Relaxed point defects in SbBi3O8 (P-1)

Each is one defect in a periodic cell, named by the atoms that it adds and removes. Nearby atoms may have rearranged, and its site needn't be the most stable one. Unless it was free, the lattice is the bulk crystal's, which may come from another functional.

One Bi vacancy (Bi14O40Sb5, charge -1, atomic moments summing to 1.7 μB), loosely relaxed in r2SCAN:
59
Lattice="-6.1439 5.1576 5.3294 8.6231 4.6907 -0.0172 -1.2837 8.6671 -5.3535" pbc="T T T"
O 2.75 9.361 -3.589
O 4.518 13.983 -3.555
O 0.224 11.585 -3.135
O 6.872 11.332 -2.938
Bi 2.303 11.293 -2.755
Bi 0.332 6.645 -2.694
O -2.332 11.069 -2.453
O 4.378 11.239 -2.51
O 2.425 6.597 -2.448
O 6.574 8.577 -1.759
O 1.92 13.19 -1.812
O -0.106 8.468 -1.718
Bi -2.923 7.972 -1.511
Bi -1.115 12.419 -1.47
Bi 3.727 7.937 -1.36
Bi 1.787 3.194 -1.167
O 2.084 10.204 -0.955
O 0.168 5.541 -0.855
O 6.834 5.629 -0.883
O -4.536 10.177 -0.874
O -2.5 14.761 -0.867
O -2.671 6.189 -0.152
O -0.721 10.712 -0.163
O 1.231 15.357 -0.168
O 4.005 6.176 -0.111
O 2.066 1.476 -0.008
Sb -1.422 4.699 -0.023
Sb 5.311 4.692 -0.013
Sb 0.591 9.247 -0.033
Sb -4.113 13.831 -0.002
Sb 2.574 13.906 -0.039
O -0.212 3.06 0.116
O 1.933 7.805 0.111
O -2.757 12.373 0.102
O 3.89 12.45 0.059
O -0.819 17.022 0.086
O 3.773 3.674 0.763
O 5.672 8.447 0.828
O -5.565 12.715 0.753
O 1.03 12.966 0.828
O -0.933 8.342 0.893
Bi -0.573 15.181 1.244
Bi -2.539 10.556 1.324
Bi 4.17 10.693 1.3
Bi 2.203 6.047 1.382
O -0.694 5.315 1.743
O -5.402 9.906 1.741
O 1.302 9.996 1.683
O -1.218 11.893 2.413
O -3.156 7.284 2.483
O 3.489 7.386 2.469
Bi -3.051 2.587 2.64
Bi 0.863 11.849 2.622
Bi -1.069 7.241 2.7
O -5.688 7.133 2.941
O 1.007 7.263 2.896
O -3.437 4.507 3.567
O -1.487 9.153 3.557
Bi 2.337 8.586 4.134

One Bi vacancy (Bi14O40Sb5, charge -3), loosely relaxed in r2SCAN:
59
Lattice="-6.1439 5.1576 5.3294 8.6231 4.6907 -0.0172 -1.2837 8.6671 -5.3535" pbc="T T T"
O 2.741 9.36 -3.588
O 4.506 13.98 -3.557
O 0.244 11.378 -3.002
O 6.857 11.354 -2.962
Bi 0.325 6.682 -2.705
Bi 2.232 11.279 -2.726
O 2.418 6.625 -2.462
O 4.334 11.237 -2.509
O -2.294 11.063 -2.444
O 6.5 8.63 -1.822
O 1.939 13.225 -1.785
O -0.088 8.495 -1.706
Bi -2.943 7.934 -1.49
Bi -0.969 12.402 -1.538
Bi 3.723 7.949 -1.359
Bi 1.663 3.196 -1.076
O 0.152 5.634 -0.889
O 6.803 5.57 -0.904
O -4.517 10.183 -0.862
O 2.144 10.174 -0.89
O -2.512 14.811 -0.844
O -2.651 6.137 -0.184
O 1.218 15.364 -0.158
O 2.046 1.407 -0.107
O 3.993 6.171 -0.12
O -0.691 10.73 -0.141
O -0.177 3.147 0.043
Sb -1.36 4.635 -0.044
Sb 5.282 4.672 -0.012
Sb 0.606 9.254 -0.006
Sb -4.094 13.836 -0.018
Sb 2.578 13.918 -0.034
O 1.944 7.799 0.142
O -2.77 12.384 0.109
O 3.897 12.45 0.063
O -0.825 17.023 0.101
O -5.58 12.718 0.731
O 3.745 3.696 0.795
O 5.681 8.433 0.816
O 1.049 12.962 0.836
O -0.921 8.338 0.886
Bi -2.549 10.598 1.288
Bi 4.194 10.68 1.292
Bi -0.61 15.176 1.253
Bi 2.217 6.044 1.406
O -0.692 5.357 1.734
O -5.407 9.933 1.734
O 1.289 10.003 1.718
O -3.162 7.286 2.439
O -1.219 11.896 2.42
O 3.514 7.371 2.487
Bi -3.004 2.591 2.639
Bi -1.096 7.233 2.69
Bi 0.872 11.878 2.664
O 1 7.272 2.903
O 2.946 11.818 2.861
O -3.42 4.49 3.55
O -1.506 9.132 3.567
Bi 2.328 8.588 4.123

One Bi vacancy (Bi14O40Sb5, charge -5), loosely relaxed in r2SCAN:
59
Lattice="-6.1439 5.1576 5.3294 8.6231 4.6907 -0.0172 -1.2837 8.6671 -5.3535" pbc="T T T"
Bi 5.162 10.134 -4.008
Bi -0.908 10.058 -3.896
O 2.959 9.161 -3.622
O 4.537 14.051 -3.602
O 0.333 11.363 -2.913
O 6.841 11.401 -2.93
Bi 0.27 6.612 -2.722
Bi -4.289 11.291 -2.651
O 2.367 6.527 -2.489
O -2.237 11.191 -2.459
O 4.269 11.231 -2.48
O 0.071 8.543 -1.79
O 6.568 8.588 -1.764
O 1.644 13.429 -1.767
Bi -3.113 7.844 -1.479
Bi 3.468 8.125 -1.469
Bi -0.558 12.461 -1.383
Bi 1.88 3.268 -1.238
O 0.143 5.515 -0.912
O -4.564 10.153 -0.882
O 6.787 5.657 -0.845
O -2.555 14.882 -0.845
O 2.314 10.052 -0.602
O 2.083 1.451 -0.116
Sb 5.188 4.742 -0.066
O -2.701 6.094 -0.146
O 4.04 6.324 -0.142
O -0.6 10.668 -0.137
Sb 2.459 13.953 -0.09
Sb -1.368 4.617 -0.011
Sb 0.702 9.182 0.028
O -2.796 12.245 -0.038
Sb -4 13.798 0.031
O 1.255 15.504 -0.024
O -0.038 3.139 0.124
O 1.85 7.6 0.104
O 3.804 12.475 0.078
O -0.937 17.081 0.075
O 3.577 3.875 0.568
O -0.898 8.268 0.807
O -5.6 12.905 0.836
O 1.014 12.868 0.785
O 5.744 8.41 0.874
Bi -2.482 10.577 1.248
Bi 4.005 10.656 1.197
Bi 2.419 5.798 1.431
O -0.683 5.337 1.725
O -5.448 9.891 1.694
O 1.21 9.894 1.867
O -3.174 7.261 2.424
O -1.231 11.926 2.358
O 3.522 7.396 2.452
Bi -1.09 7.223 2.633
Bi 0.834 11.86 2.659
O 0.975 7.156 2.933
O 2.918 11.822 2.866
O -1.467 9.188 3.424
O -3.431 4.502 3.616
Bi 2.225 8.505 4.043

One Bi vacancy (Bi14O40Sb5, charge -2, atomic moments summing to 0.9 μB), loosely relaxed in r2SCAN:
59
Lattice="-6.1439 5.1576 5.3294 8.6231 4.6907 -0.0172 -1.2837 8.6671 -5.3535" pbc="T T T"
O 2.759 9.358 -3.585
O 4.51 13.974 -3.561
O 0.248 11.496 -3.072
O 6.878 11.359 -2.966
Bi 0.342 6.676 -2.705
Bi 2.31 11.287 -2.737
O 2.433 6.615 -2.463
O -2.339 11.046 -2.452
O 4.385 11.229 -2.496
O 6.52 8.617 -1.81
O 1.915 13.191 -1.799
O -0.09 8.502 -1.723
Bi -2.902 7.937 -1.481
Bi -1.101 12.4 -1.509
Bi 3.736 7.941 -1.356
Bi 1.642 3.234 -1.09
O 0.166 5.614 -0.884
O 6.809 5.564 -0.909
O -4.539 10.177 -0.874
O 2.114 10.196 -0.928
O -2.494 14.771 -0.856
O -2.633 6.145 -0.165
O -0.71 10.729 -0.161
O 1.226 15.358 -0.169
O 3.99 6.165 -0.116
O 2.07 1.474 -0.009
Sb -1.365 4.633 -0.031
Sb 5.289 4.672 -0.015
Sb 0.598 9.259 -0.021
Sb -4.094 13.84 -0.011
Sb 2.576 13.906 -0.035
O -0.156 3.155 0.083
O 1.933 7.806 0.118
O -2.753 12.372 0.1
O 3.898 12.447 0.06
O -0.835 17.006 0.091
O -5.561 12.735 0.746
O 3.754 3.684 0.79
O 5.677 8.427 0.823
O 1.04 12.965 0.834
O -0.934 8.357 0.885
Bi -2.527 10.559 1.324
Bi 4.199 10.68 1.294
Bi -0.568 15.164 1.257
Bi 2.189 6.055 1.385
O -5.407 9.921 1.738
O 1.293 10.008 1.694
O -0.693 5.347 1.752
O -1.212 11.887 2.421
O -3.164 7.272 2.464
O 3.482 7.38 2.47
Bi 5.566 7.267 2.614
Bi -1.102 7.235 2.688
Bi 0.877 11.87 2.658
O 0.988 7.275 2.892
O 2.949 11.803 2.889
O -3.422 4.501 3.563
O -1.512 9.137 3.562
Bi 2.298 8.59 4.122

One Bi vacancy (Bi14O40Sb5, charge -4, atomic moments summing to 0.9 μB), loosely relaxed in r2SCAN:
59
Lattice="-6.1439 5.1576 5.3294 8.6231 4.6907 -0.0172 -1.2837 8.6671 -5.3535" pbc="T T T"
Bi 5.193 10.13 -4.008
Bi -0.882 10.062 -3.894
O 2.968 9.148 -3.609
O 4.545 14.065 -3.608
O 0.352 11.361 -2.889
O 6.829 11.404 -2.931
Bi 0.255 6.604 -2.733
Bi -4.274 11.297 -2.641
O 2.354 6.521 -2.5
O -2.225 11.188 -2.46
O 4.252 11.232 -2.504
O 0.06 8.528 -1.784
O 6.574 8.588 -1.77
O 1.633 13.444 -1.78
Bi -3.138 7.839 -1.479
Bi 3.501 8.08 -1.523
Bi -0.589 12.463 -1.383
Bi 1.827 3.276 -1.27
O 0.143 5.531 -0.906
O 6.807 5.669 -0.86
O -4.556 10.143 -0.879
O -2.541 14.878 -0.831
O 2.308 9.994 -0.656
O -2.71 6.084 -0.151
O 4.005 6.276 -0.184
O 2.12 1.486 -0.102
Sb 5.232 4.756 -0.066
O -0.613 10.669 -0.139
Sb 2.458 13.95 -0.097
Sb -1.368 4.617 -0.011
Sb 0.655 9.169 0.029
O -2.803 12.241 -0.042
Sb -3.998 13.801 0.035
O 1.263 15.51 -0.019
O -0.026 3.15 0.129
O 1.882 7.649 0.145
O 3.766 12.439 0.064
O -0.926 17.082 0.076
O 3.58 3.932 0.62
O -0.919 8.257 0.822
O -5.608 12.916 0.834
O 1.002 12.872 0.77
O 5.746 8.393 0.868
Bi -2.501 10.567 1.237
Bi 4.061 10.648 1.23
Bi 2.385 5.846 1.485
O -0.686 5.337 1.731
O -5.451 9.877 1.696
O 1.215 9.914 1.835
O -3.177 7.268 2.417
O -1.239 11.914 2.356
O 3.533 7.404 2.461
Bi 0.835 11.866 2.641
Bi -1.091 7.216 2.65
O 0.983 7.169 2.937
O 2.921 11.815 2.873
O -1.471 9.169 3.457
O -3.428 4.515 3.613
Bi 2.248 8.516 4.055

One Sb vacancy (Bi15O40Sb4, charge +1, atomic moments summing to 1.7 μB), loosely relaxed in r2SCAN:
59
Lattice="-6.1439 5.1576 5.3294 8.6231 4.6907 -0.0172 -1.2837 8.6671 -5.3535" pbc="T T T"
O 1.03 10.422 -4.642
O -0.255 7.857 -4.513
Bi -1.105 10.021 -3.882
O 3.912 8.886 -3.794
O 4.789 14.115 -3.698
Bi 2.086 11.391 -2.875
O -0.036 11.76 -2.867
Bi 0.205 6.659 -2.792
O 6.704 11.016 -2.777
O 2.325 6.812 -2.66
O 4.191 11.196 -2.659
O -2.449 11.266 -2.326
O -0.331 8.541 -1.825
O 6.471 8.46 -1.664
O 1.714 13.059 -1.598
Bi 3.802 8.011 -1.53
Bi -3.131 7.739 -1.373
O 1.984 9.953 -1.405
Bi -1.16 12.567 -1.317
Bi 1.944 3.091 -1.053
O -1.248 14.621 -1.012
O 0.143 5.61 -0.911
O -4.575 10.094 -0.891
O 4.024 6.227 -0.194
O -0.686 10.839 -0.183
Sb 0.552 9.29 -0.138
O 1.254 15.378 -0.119
Sb -1.348 4.617 -0.016
Sb 5.32 4.742 -0.042
O -2.656 6.1 -0.05
O 1.91 7.885 -0.045
Sb 2.538 13.846 -0.004
O -0.096 3.116 0.107
O -2.725 12.544 0.117
O -0.857 16.992 0.074
O 3.806 12.355 0.171
O -0.982 8.458 0.844
O 3.704 4.033 0.909
O 5.725 8.46 0.934
O 0.823 13.205 0.972
Bi 2.087 6.085 1.113
Bi -0.574 15.187 1.1
Bi -2.618 10.677 1.249
O 1.487 10.233 1.376
Bi 4.19 10.493 1.464
O -5.39 9.938 1.7
O -0.617 5.34 1.768
O 3.381 7.022 2.512
Bi -0.96 7.276 2.619
Bi 5.421 7.251 2.638
O 1.061 7.674 2.569
O -1.185 11.633 2.551
Bi 0.912 11.841 2.654
O -3.03 6.95 2.757
O -5.606 7.017 3.047
O -4.009 4.39 3.456
O -1.627 8.969 3.716
Bi 2.515 8.528 4.106
O 0.813 10.572 4.365

One Sb vacancy (Bi15O40Sb4, charge -1), loosely relaxed in r2SCAN:
59
Lattice="-6.1439 5.1576 5.3294 8.6231 4.6907 -0.0172 -1.2837 8.6671 -5.3535" pbc="T T T"
O -0.638 8.024 -4.409
Bi -1 10.068 -4.033
Bi 5.388 10.084 -4.017
O 4.83 14.121 -3.754
O 3.124 9.543 -3.466
O 0.177 11.531 -2.903
Bi 0.167 6.724 -2.702
O 2.277 6.905 -2.729
Bi 2.332 11.307 -2.684
O -1.852 6.491 -2.567
O -2.23 11.013 -2.48
O 4.381 11.53 -2.419
O -0.096 8.679 -1.827
O 6.517 8.551 -1.731
O 1.74 13.112 -1.648
Bi 3.682 8.067 -1.508
Bi -1.052 12.476 -1.35
Bi -2.923 7.925 -1.147
O 6.86 5.533 -0.952
O -1.417 14.519 -0.977
O -4.516 10.038 -0.94
O 2.125 10.198 -0.897
O 0.161 5.586 -0.843
O 3.96 6.104 -0.326
O -2.814 12.285 -0.251
Sb 5.3 4.679 -0.051
O 1.906 7.773 -0.057
O -0.641 10.784 -0.111
O 1.339 15.424 -0.125
Sb -1.381 4.619 -0.023
O -2.678 6.099 0.024
Sb 0.611 9.254 -0.01
Sb 2.553 13.887 0.003
O -0.129 3.09 0.079
O -0.914 16.967 0.051
O 2.044 1.592 0.22
O 3.892 12.459 0.278
O -0.932 8.288 0.81
O 5.728 8.366 0.848
O 3.747 3.836 0.909
O 0.993 13.033 0.902
Bi 2.152 5.948 1.116
Bi -2.676 10.743 1.192
Bi 4.17 10.498 1.46
O 1.335 10.014 1.681
O -5.353 10.074 1.681
O -0.674 5.196 1.794
O -1.263 11.956 2.339
O 3.472 7.035 2.369
O 1.081 7.384 2.535
Bi 5.521 7.258 2.635
Bi 0.854 11.861 2.64
O -3.048 6.971 2.696
Bi -0.939 7.151 2.669
O -5.653 7.077 2.958
O -3.895 4.331 3.435
O -1.562 8.959 3.617
Bi 2.464 8.481 3.967
Bi -4.238 8.291 4.105

One Sb vacancy (Bi15O40Sb4, charge -3, atomic moments summing to 1.7 μB), loosely relaxed in r2SCAN:
59
Lattice="-6.1439 5.1576 5.3294 8.6231 4.6907 -0.0172 -1.2837 8.6671 -5.3535" pbc="T T T"
O -0.074 7.856 -4.485
Bi -0.924 10.001 -4.105
Bi 5.357 10.107 -4.054
O 4.688 14.101 -3.648
O 3.059 9.456 -3.388
O 0.212 11.393 -2.899
O 6.78 11.297 -2.75
Bi 0.215 6.689 -2.735
Bi 2.301 11.265 -2.69
O 2.323 6.744 -2.588
O -2.268 11.148 -2.486
O 4.372 11.46 -2.449
O -0.079 8.597 -1.779
O 6.576 8.595 -1.791
O 1.878 13.129 -1.753
Bi 3.664 8.036 -1.477
Bi 1.85 3.216 -1.26
Bi -1.131 12.539 -1.281
Bi -2.917 7.911 -1.244
O 0.143 5.63 -0.869
O 6.84 5.646 -0.871
O -4.54 10.133 -0.889
O -1.978 14.686 -0.901
O 2.115 10.206 -0.847
O 3.952 6.116 -0.247
O 1.233 15.313 -0.198
O -2.689 6.089 -0.075
O -0.703 10.707 -0.105
O -2.816 12.283 -0.053
O 2.045 1.592 0.022
Sb -1.364 4.624 -0.035
Sb 5.3 4.698 -0.015
O 1.918 7.785 0.043
Sb 0.594 9.25 0.003
Sb 2.553 13.867 -0.034
O -0.068 3.168 0.073
O -0.808 17.077 0.124
O 3.901 12.449 0.197
O -0.914 8.246 0.838
O 5.738 8.357 0.797
O 1.012 12.92 0.823
O 3.77 3.74 0.857
Bi 2.146 5.962 1.212
Bi -2.621 10.659 1.23
Bi 4.189 10.531 1.429
O -0.692 5.279 1.746
O -5.423 9.98 1.696
O 1.278 9.972 1.741
O 3.48 7.104 2.399
O -1.247 11.932 2.379
O -3.093 7.132 2.557
Bi 0.855 11.862 2.64
Bi -3.073 2.609 2.658
Bi -0.986 7.187 2.704
O 1.072 7.269 2.7
O -5.667 7.102 2.919
O -3.829 4.419 3.355
O -1.491 9.054 3.601
Bi 2.498 8.459 4.005

One Sb vacancy (Bi15O40Sb4, charge -5), loosely relaxed in r2SCAN:
59
Lattice="-6.1439 5.1576 5.3294 8.6231 4.6907 -0.0172 -1.2837 8.6671 -5.3535" pbc="T T T"
Bi -0.917 9.935 -4.114
Bi 5.273 10.1 -4.13
O 4.634 14.11 -3.621
O 3.041 9.422 -3.356
O 0.24 11.286 -2.89
Bi 0.217 6.666 -2.786
O 6.769 11.272 -2.784
Bi 2.289 11.229 -2.688
O 2.325 6.691 -2.536
O -2.293 11.254 -2.495
O 4.365 11.457 -2.488
O -0.055 8.551 -1.764
O 6.598 8.599 -1.806
O 1.933 13.123 -1.783
Bi 3.645 8.022 -1.465
Bi -2.9 7.898 -1.298
Bi -1.139 12.605 -1.271
Bi 1.857 3.195 -1.238
O 0.137 5.653 -0.889
O -4.545 10.178 -0.872
O 6.819 5.689 -0.849
O 2.127 10.19 -0.812
O -2.102 14.818 -0.848
O 3.932 6.121 -0.199
O 1.204 15.269 -0.213
O 1.99 1.506 -0.087
O -2.693 6.085 -0.123
O -0.72 10.68 -0.124
Sb -1.35 4.634 -0.043
Sb 5.289 4.712 -0.002
Sb 0.58 9.24 0.013
Sb 2.563 13.854 -0.048
O -0.05 3.194 0.093
O 1.923 7.789 0.09
O -2.762 12.369 0.054
O 3.919 12.445 0.149
O -0.78 17.122 0.139
O 3.774 3.696 0.839
O 5.726 8.375 0.764
O -6.095 12.882 0.792
O 1.034 12.876 0.799
O -0.908 8.222 0.857
Bi -2.626 10.682 1.206
Bi 2.129 5.976 1.267
Bi 4.207 10.545 1.416
O -0.715 5.324 1.733
O -5.443 9.921 1.703
O 1.256 9.967 1.758
O 3.488 7.109 2.438
O -1.238 11.911 2.413
O -3.096 7.185 2.504
Bi 0.854 11.862 2.64
Bi -3.059 2.647 2.657
O 1.084 7.295 2.736
Bi -0.987 7.208 2.753
O 2.947 11.814 2.868
O -3.811 4.454 3.325
O -1.472 9.111 3.594
Bi 2.581 8.465 4.08

One Sb vacancy (Bi15O40Sb4, charge -2, atomic moments summing to 2.6 μB), loosely relaxed in r2SCAN:
59
Lattice="-6.1439 5.1576 5.3294 8.6231 4.6907 -0.0172 -1.2837 8.6671 -5.3535" pbc="T T T"
Bi 5.384 10.105 -4.052
Bi -1.046 9.974 -4.046
O 4.666 14.118 -3.65
O 3.101 9.446 -3.403
O 0.242 11.336 -2.958
O -1.801 6.639 -2.763
Bi 0.256 6.677 -2.714
Bi 2.331 11.25 -2.694
O 2.351 6.762 -2.6
O 4.402 11.451 -2.452
O -2.29 11.199 -2.436
O -0.078 8.59 -1.784
O 6.571 8.593 -1.78
O 1.905 13.112 -1.752
Bi 3.682 8.043 -1.445
Bi -1 12.566 -1.346
Bi -2.904 7.918 -1.236
O 0.164 5.604 -0.865
O 6.816 5.64 -0.884
O -4.522 10.157 -0.875
O 2.12 10.193 -0.856
O -2.01 14.688 -0.878
O 3.937 6.111 -0.247
O 1.241 15.311 -0.198
O -2.673 6.091 -0.076
O -0.705 10.728 -0.12
O -2.827 12.339 -0.126
Sb -1.359 4.615 -0.027
Sb 5.285 4.69 -0.017
O 1.9 7.782 0.048
Sb 0.585 9.257 -0.003
Sb 2.567 13.875 -0.032
O 2.058 1.543 0.082
O -0.067 3.145 0.087
O -0.817 17.078 0.123
O 3.916 12.455 0.198
O 3.754 3.717 0.844
O -0.937 8.269 0.836
O 5.729 8.371 0.81
O 1.036 12.926 0.835
O -6.188 13.011 0.822
Bi 2.137 5.956 1.207
Bi -2.597 10.688 1.229
Bi 4.169 10.528 1.398
O -5.39 9.974 1.707
O 1.278 9.972 1.733
O -0.694 5.284 1.752
O 3.455 7.115 2.405
O -1.251 11.958 2.368
O -3.124 7.116 2.569
Bi 0.853 11.862 2.64
Bi -3.095 2.622 2.664
Bi -1.029 7.197 2.685
O 1.029 7.232 2.734
O 2.956 11.769 2.912
O -3.868 4.43 3.375
O -1.525 9.06 3.589
Bi 2.465 8.458 4.003
Bi -4.318 8.354 4.064

One Sb vacancy (Bi15O40Sb4, charge -4, atomic moments summing to 0.9 μB), loosely relaxed in r2SCAN:
59
Lattice="-6.1439 5.1576 5.3294 8.6231 4.6907 -0.0172 -1.2837 8.6671 -5.3535" pbc="T T T"
Bi -0.928 9.969 -4.107
Bi 5.312 10.106 -4.091
O 4.654 14.104 -3.63
O 3.042 9.44 -3.37
O 0.222 11.333 -2.885
Bi 0.217 6.684 -2.769
O 6.776 11.281 -2.768
Bi 2.299 11.244 -2.684
O 2.324 6.719 -2.559
O -2.275 11.208 -2.499
O 4.371 11.459 -2.467
O -0.069 8.575 -1.768
O 6.595 8.599 -1.805
O 1.915 13.129 -1.772
Bi 3.651 8.033 -1.465
Bi 1.854 3.208 -1.259
Bi -2.901 7.904 -1.271
Bi -1.127 12.572 -1.277
O 0.145 5.649 -0.885
O 6.824 5.675 -0.854
O -4.54 10.172 -0.875
O -2.039 14.738 -0.877
O 2.114 10.2 -0.82
O 3.936 6.116 -0.223
O 1.223 15.293 -0.199
O -2.689 6.086 -0.104
O -0.721 10.688 -0.108
O 2.032 1.553 -0.024
Sb -1.35 4.634 -0.046
Sb 5.289 4.706 -0.006
Sb 0.58 9.24 0.014
O -2.804 12.32 -0.008
Sb 2.563 13.861 -0.043
O -0.049 3.186 0.077
O 1.918 7.788 0.071
O -0.798 17.098 0.125
O 3.916 12.45 0.173
O 3.77 3.701 0.842
O 5.739 8.366 0.771
O 1.028 12.891 0.804
O -6.16 12.962 0.821
O -0.916 8.225 0.853
Bi 2.131 5.97 1.24
Bi -2.624 10.666 1.229
Bi 4.201 10.533 1.415
O -0.7 5.301 1.735
O -5.434 9.948 1.702
O 1.258 9.967 1.756
O 3.481 7.108 2.417
O -1.245 11.928 2.392
O -3.095 7.156 2.527
Bi 0.854 11.862 2.64
Bi -3.07 2.631 2.652
Bi -0.989 7.191 2.737
O 1.076 7.285 2.719
O 2.953 11.795 2.888
O -3.812 4.435 3.339
O -1.481 9.084 3.595
Bi 2.542 8.459 4.041

One O vacancy (Bi15O39Sb5, charge +2), loosely relaxed in r2SCAN:
59
Lattice="-6.1439 5.1576 5.3294 8.6231 4.6907 -0.0172 -1.2837 8.6671 -5.3535" pbc="T T T"
Bi -1.517 9.877 -4.312
O 4.778 14.08 -3.679
O 2.731 9.413 -3.591
O -1.691 6.718 -2.898
Bi 0.38 6.666 -2.682
Bi 2.488 11.31 -2.668
O 2.453 6.63 -2.459
O -2.209 11.178 -2.534
O 4.492 11.28 -2.456
O -0.085 8.563 -1.775
O 6.606 8.598 -1.765
O 1.797 13.119 -1.818
Bi 1.769 3.291 -1.303
Bi -2.811 7.901 -1.27
Bi 3.776 7.922 -1.319
Bi -1.156 12.608 -1.271
O 0.202 5.562 -0.853
O -4.507 10.1 -0.935
O 2.089 10.241 -0.918
O -2.554 14.726 -0.901
O 6.877 5.659 -0.828
O -0.733 10.753 -0.157
O 1.272 15.353 -0.206
O -2.648 6.105 -0.086
O 3.995 6.114 -0.135
O 1.975 1.54 -0.003
Sb -1.351 4.633 -0.004
Sb 5.3 4.647 -0.033
Sb 0.57 9.274 -0.032
Sb -4.158 13.881 -0.005
Sb 2.577 13.889 -0.041
O 1.917 7.826 0.093
O -2.83 12.371 0.093
O 3.862 12.405 0.05
O -0.797 17.028 0.072
O -0.033 3.165 0.188
O -0.969 8.326 0.835
O 5.731 8.355 0.829
O -5.649 12.872 0.807
O 1.015 12.994 0.821
O 3.751 3.699 0.852
Bi 2.116 6.007 1.253
Bi 4.137 10.639 1.311
Bi -0.479 15.236 1.299
Bi -2.515 10.548 1.35
O -5.357 9.931 1.71
O 1.273 9.988 1.709
O -0.689 5.315 1.762
O 3.485 7.261 2.404
O -1.196 11.881 2.447
O -3.189 7.261 2.463
Bi -1.112 7.21 2.643
Bi 0.881 11.884 2.611
Bi -3.067 2.599 2.665
O 0.965 7.163 2.847
O 2.943 11.804 2.906
O -3.503 4.488 3.576
O -1.506 9.109 3.56
Bi 2.323 8.453 3.918

One O vacancy (Bi15O39Sb5, charge -2), loosely relaxed in r2SCAN:
59
Lattice="-6.1439 5.1576 5.3294 8.6231 4.6907 -0.0172 -1.2837 8.6671 -5.3535" pbc="T T T"
Bi -1.428 9.882 -4.323
Bi 5.501 10.149 -3.995
O 2.898 9.215 -3.658
O 4.913 14.05 -3.713
O -1.781 6.809 -2.911
Bi 2.066 11.13 -2.77
Bi 0.308 6.656 -2.685
O -1.557 11.111 -2.605
Bi -4.143 11.427 -2.59
O 2.407 6.544 -2.467
O 4.216 11.31 -2.532
O 6.6 8.658 -1.89
O 0.108 8.582 -1.784
O 1.729 13.203 -1.741
Bi -3.163 7.962 -1.392
Bi 1.745 3.311 -1.297
Bi 3.686 7.951 -1.334
Bi -0.885 12.555 -1.194
O 0.118 5.595 -0.855
O 6.83 5.704 -0.865
O -2.542 14.789 -0.889
O -4.553 10.03 -0.833
O 2.251 10.107 -0.74
O -2.73 6.173 -0.177
Sb -1.455 4.667 -0.071
O 4.036 6.163 -0.141
O -0.609 10.725 -0.064
O -2.845 12.262 -0.119
O 1.24 15.4 -0.098
Sb 5.318 4.672 -0.019
Sb 0.685 9.205 0.032
Sb -4.113 13.875 -0.018
Sb 2.509 13.894 -0.045
O -0.832 17.007 0.007
O 2.091 1.648 0.125
O -0.124 3.173 0.074
O 3.777 12.381 0.128
O 1.948 7.696 0.159
O 5.624 8.43 0.664
O 3.8 3.815 0.829
O -0.905 8.306 0.83
O -5.618 12.855 0.811
O 0.971 12.908 0.79
Bi -2.507 10.543 1.311
Bi 4.158 10.604 1.317
Bi 2.349 5.91 1.399
O -0.864 5.293 1.752
O -5.498 9.878 1.785
O 1.277 9.924 1.821
O -3.181 7.339 2.433
O -1.23 11.911 2.381
O 3.57 7.269 2.479
Bi -1.09 7.217 2.645
Bi 0.855 11.875 2.613
O 0.985 7.103 2.866
O -5.69 7.106 2.952
O -1.454 9.155 3.51
O -3.681 4.73 3.642
Bi 2.359 8.426 3.927

One O vacancy (Bi15O39Sb5, charge -4), loosely relaxed in r2SCAN:
59
Lattice="-6.1439 5.1576 5.3294 8.6231 4.6907 -0.0172 -1.2837 8.6671 -5.3535" pbc="T T T"
Bi 5.551 10.048 -4.002
Bi -1.013 9.981 -3.841
O 4.841 13.882 -3.656
O 2.65 9.422 -3.633
O 0.24 11.603 -3.047
O 6.71 11.459 -2.948
Bi 2.26 11.319 -2.725
Bi 0.3 6.64 -2.611
O 2.545 6.469 -2.421
O 4.312 11.159 -2.42
O -1.955 10.867 -1.988
O 6.713 8.665 -1.899
O 0.078 8.829 -1.88
O 2.003 13.251 -1.814
Bi -1.202 12.823 -1.579
Bi 3.874 7.821 -1.416
Bi -3.013 7.933 -1.414
Bi 1.671 3.337 -1.321
O 6.854 5.513 -0.943
O -2.626 14.787 -0.948
O -4.527 10.148 -0.753
O 2.088 10.397 -0.829
O 0.164 5.548 -0.495
O 4.124 6.171 -0.08
Sb 0.727 9.243 -0.093
Sb -4.199 13.936 -0.104
O 2.033 1.653 -0.024
Sb -1.407 4.551 0.022
Sb 5.357 4.609 -0.021
O -2.488 6.245 0.036
O 1.921 7.739 0.042
O 3.878 12.314 0.025
O -2.889 12.423 0.016
Sb 2.615 13.808 0.015
O 1.339 15.322 0.017
O -0.871 16.869 -0.008
O -0.257 2.962 0.115
O 5.518 8.435 0.517
O -1.054 9.053 0.569
O -5.655 12.938 0.729
O 1.068 12.806 0.761
O 3.798 3.765 0.871
Bi -2.912 10.557 1.164
Bi 2.278 5.945 1.376
Bi 4.229 10.606 1.393
O 1.296 9.924 1.681
O -5.232 9.717 1.769
O -0.994 4.83 2.005
O -1.164 11.873 2.263
O 3.522 7.307 2.417
Bi -1.13 7.331 2.523
O -3.323 7.414 2.47
Bi -2.927 2.644 2.62
Bi 0.864 11.823 2.629
O 2.896 11.766 2.904
O 1.08 6.893 2.991
O -3.672 4.698 3.512
O -1.603 9.15 3.638
Bi 2.371 8.342 4.009
